Relaxed structures: Fm-3m Pt(111) on Im-3m Nb(110)

6 cells of Pt(111) on 5 of Nb(110), with [10-1] along [1-13]; the film is strained by −1.4% and −3.3% in the plane and +3.3% along its normal. The learned potential PET-MAD placed the film on the substrate, for up to three pairs of terminations. DFT then relaxed up to 6 Å on each side of the interface, with the rest of the substrate held and the rest of the film rigid, and the same atoms of each slab alone.

The interface (Nb25Pt36), relaxed in r2SCAN+rVV10:
61
Lattice="0.951 5.3795 0 -6.6568 2.6897 0 0 0 38.4" pbc="T T F"
Nb -3.806 2.686 7.512
Nb -0.954 2.686 7.512
Nb -4.757 5.376 7.512
Nb -1.904 5.376 7.512
Nb 0.949 5.376 7.512
Nb -1.904 1.343 9.738
Nb -5.708 4.033 9.738
Nb -2.855 4.033 9.738
Nb -0.002 4.033 9.738
Nb -3.806 6.723 9.738
Nb 0 0 12.085
Nb -3.804 2.69 12.085
Nb -0.951 2.69 12.085
Nb -4.755 5.38 12.085
Nb -1.902 5.38 12.085
Nb -1.913 1.326 14.373
Nb -5.696 4.043 14.376
Nb -2.859 4.023 14.391
Nb 0 4.029 14.367
Nb -3.8 6.722 14.393
Nb -0.968 2.626 16.692
Nb -6.637 2.73 16.703
Nb -1.901 5.315 16.713
Nb -4.767 5.414 16.718
Nb -3.802 2.679 16.763
Pt -1.743 0.919 18.908
Pt -5.891 4.403 18.92
Pt -1.31 3.635 19.041
Pt -5.386 7.064 19.047
Pt -3.342 5.345 19.055
Pt -3.821 2.656 19.288
Pt -0.751 2.085 21.395
Pt -0.27 4.776 21.407
Pt -5.373 2.982 21.49
Pt -2.805 3.878 21.513
Pt -4.882 5.656 21.473
Pt -2.325 6.544 21.498
Pt -0.175 0.592 23.789
Pt -2.223 2.377 23.811
Pt 0.3 3.282 23.795
Pt -4.293 4.174 23.83
Pt -1.747 5.068 23.802
Pt -3.819 6.862 23.822
Pt -1.634 0.85 26.134
Pt -3.694 2.643 26.134
Pt -1.158 3.539 26.134
Pt -5.755 4.436 26.134
Pt -3.219 5.333 26.134
Pt -5.279 7.126 26.134
Pt -0.628 2.04 28.465
Pt -5.225 2.936 28.465
Pt -2.689 3.833 28.465
Pt -0.153 4.729 28.465
Pt -4.749 5.626 28.465
Pt -2.213 6.523 28.465
Pt -0.099 0.542 30.838
Pt -2.159 2.335 30.838
Pt 0.377 3.232 30.838
Pt -4.22 4.128 30.838
Pt -1.684 5.025 30.838
Pt -3.744 6.818 30.838

The strained slab of Fm-3m Pt(111) alone (Pt36), relaxed in r2SCAN+rVV10:
36
Lattice="0.951 5.3795 0 -6.6568 2.6897 0 0 0 25.6" pbc="T T F"
Pt -0.232 0.644 6.933
Pt -2.292 2.437 6.933
Pt 0.244 3.334 6.933
Pt -4.353 4.231 6.933
Pt -1.817 5.127 6.933
Pt -3.877 6.92 6.933
Pt -3.655 2.277 9.304
Pt -1.119 3.173 9.304
Pt -5.715 4.07 9.304
Pt -3.179 4.966 9.304
Pt -0.643 5.863 9.304
Pt -5.24 6.76 9.304
Pt -0.366 1.044 11.65
Pt -2.426 2.837 11.65
Pt 0.11 3.734 11.65
Pt -4.487 4.631 11.65
Pt -1.951 5.527 11.65
Pt -4.011 7.32 11.65
Pt -1.7 0.839 14.016
Pt -3.761 2.632 14.016
Pt -1.225 3.528 14.016
Pt -5.821 4.425 14.016
Pt -3.285 5.321 14.016
Pt -5.346 7.115 14.016
Pt -0.695 2.028 16.347
Pt -5.291 2.925 16.347
Pt -2.755 3.822 16.347
Pt -0.219 4.718 16.347
Pt -4.816 5.615 16.347
Pt -2.28 6.511 16.347
Pt -0.165 0.531 18.72
Pt -2.226 2.324 18.72
Pt 0.31 3.22 18.72
Pt -4.286 4.117 18.72
Pt -1.75 5.014 18.72
Pt -3.811 6.807 18.72
